Relaxed structures from a DFT study of C on O's site next to Ge on Si's site in SiO2 (P3221)

They can include metastable forms, forms that only their symmetry keeps from distorting, and reference structures, such as a clean host or a free molecule. Many lattices were held, and may come from another functional. Learned potentials proposed many of the starting structures, and made any amorphous part.

A supercell with the defect (1 C, 1 Ge, 95 O and 47 Si atoms, charge -1, net moment 1 μB), relaxed in HSE06:
144
Lattice="-12.2981 4.2602 0 -2.4596 -12.7805 0 7.3788 4.2602 10.8321" pbc="T T T"
Si -6.044 -10.515 0.017
Si -8.539 -6.277 0.024
O -2.188 -6.011 0.641
O -9.549 -1.793 0.64
O -4.629 -1.792 0.644
O -7.075 2.511 0.624
O -4.59 -10.283 0.658
O -7.08 -6.013 0.657
O -11.916 -5.823 0.675
O -12.007 2.479 0.653
O -4.629 -6.763 1.143
O -12.012 -2.502 1.141
O -7.087 -2.513 1.146
O -2.167 -2.534 1.128
O -9.522 -6.758 1.203
O -9.53 1.777 1.158
O -4.608 1.801 1.176
O -2.108 -10.958 1.37
Si -10.996 -6.462 1.811
Si -6.073 -6.519 1.809
Si -1.171 -6.535 1.78
Si -8.536 -2.266 1.801
Si -3.609 -2.283 1.795
Si -10.985 2.002 1.803
Si -6.079 2.026 1.79
Si -3.607 -10.748 1.859
O -11.56 -7.852 2.413
O -1.661 -7.917 2.436
O -6.593 0.64 2.425
O -6.595 -7.894 2.461
O -4.113 -3.655 2.47
O -9.039 -3.64 2.466
O -11.487 0.614 2.453
O -1.712 0.655 2.484
O -1.074 -5.408 2.939
O -3.538 -1.153 2.943
O -8.449 -1.132 2.945
O -3.634 -9.608 3.013
O -5.99 -5.404 2.971
O 1.37 -1.136 2.96
O -6.026 3.141 2.957
O -10.865 -5.429 3.055
Si -7.533 -8.521 3.615
Si -2.61 -8.512 3.593
Si -5.067 -4.259 3.625
Si -0.137 -4.277 3.596
Si -7.511 0.008 3.59
Si -2.629 -0.009 3.62
Si -9.996 4.281 3.582
Si -9.941 -4.263 3.652
O -3.481 -7.305 4.194
O -6.007 -3.11 4.237
O -1.069 -3.13 4.238
O -8.453 1.135 4.247
O -8.452 -7.384 4.283
O -10.867 -3.121 4.299
O -3.586 1.093 4.297
O 1.367 1.123 4.286
O -6.55 -0.604 4.728
O -9.032 3.647 4.717
O -1.695 -9.148 4.763
O -8.973 -4.862 4.794
O -4.165 -4.873 4.813
O 0.779 -4.897 4.767
O -1.687 -0.642 4.765
O -4.142 3.609 4.758
Si -8.51 -6.26 5.44
Si -3.613 -6.264 5.41
Si -6.086 -1.993 5.404
Si -1.165 -2.021 5.407
Si -3.642 2.237 5.433
Si -8.54 2.271 5.389
Si 1.286 2.26 5.421
Si 1.317 -6.255 5.45
O -7.059 -6.057 6.098
O -2.186 -5.997 6.102
O -4.638 -1.789 6.074
O 0.277 -1.756 6.07
O -9.566 -1.707 6.14
O -7.095 2.516 6.056
O -2.19 2.477 6.083
O 2.734 2.511 6.079
O -4.621 -6.913 6.482
O -7.144 -2.46 6.508
O -2.173 -2.535 6.548
O 2.736 -2.475 6.537
O 0.272 -6.773 6.566
O -4.653 1.763 6.595
O 0.277 1.765 6.579
O -7.093 6.045 6.575
Si -6.036 -6.646 7.202
Si -1.166 -6.518 7.236
Si -3.629 -2.332 7.216
Si 1.298 -2.248 7.217
Si -6.116 1.988 7.227
Si -1.174 1.988 7.237
Si 3.753 2.018 7.227
Si -8.528 -2.228 7.287
O 3.187 -7.882 7.848
O -4.093 -3.745 7.811
O -6.646 0.607 7.844
O -4.158 4.747 7.786
O -1.689 -7.901 7.873
O 0.781 -3.623 7.872
O -1.68 0.6 7.875
O 3.25 0.629 7.871
O -5.843 -5.639 8.414
O -1.055 -5.413 8.403
O 3.781 -5.342 8.421
O -3.526 -1.203 8.373
O 1.385 -1.129 8.377
O -6.057 3.087 8.409
O -1.09 3.109 8.396
O 3.818 3.126 8.394
Si 2.311 -8.518 9.033
Si -5.115 -4.293 8.983
Si -0.127 -4.264 9.041
Si -2.615 -0.05 9.023
Si 2.303 0.021 9.027
Si -5.071 4.212 9.003
Si -0.159 4.259 9.036
Si -7.58 0.066 9.06
C -6.348 -3.088 9.347
O 3.756 -2.99 9.572
O 1.349 1.165 9.637
O -5.964 5.386 9.647
O 1.376 -7.397 9.713
O -1.07 -3.146 9.707
O -3.548 1.097 9.662
O -1.09 5.393 9.684
O -4.127 -4.859 10.176
O 0.831 -4.879 10.183
O -1.668 -0.647 10.182
O 3.207 -0.553 10.236
O -4.123 3.601 10.155
O 0.784 3.647 10.196
O 5.698 3.608 10.176
O -6.699 -0.349 10.334
Ge -6.099 -1.969 10.763
Si 3.737 -1.965 10.815
Si -3.62 2.221 10.814
Si 6.231 2.236 10.813
Si 1.295 2.257 10.824
Si -1.163 6.549 10.814
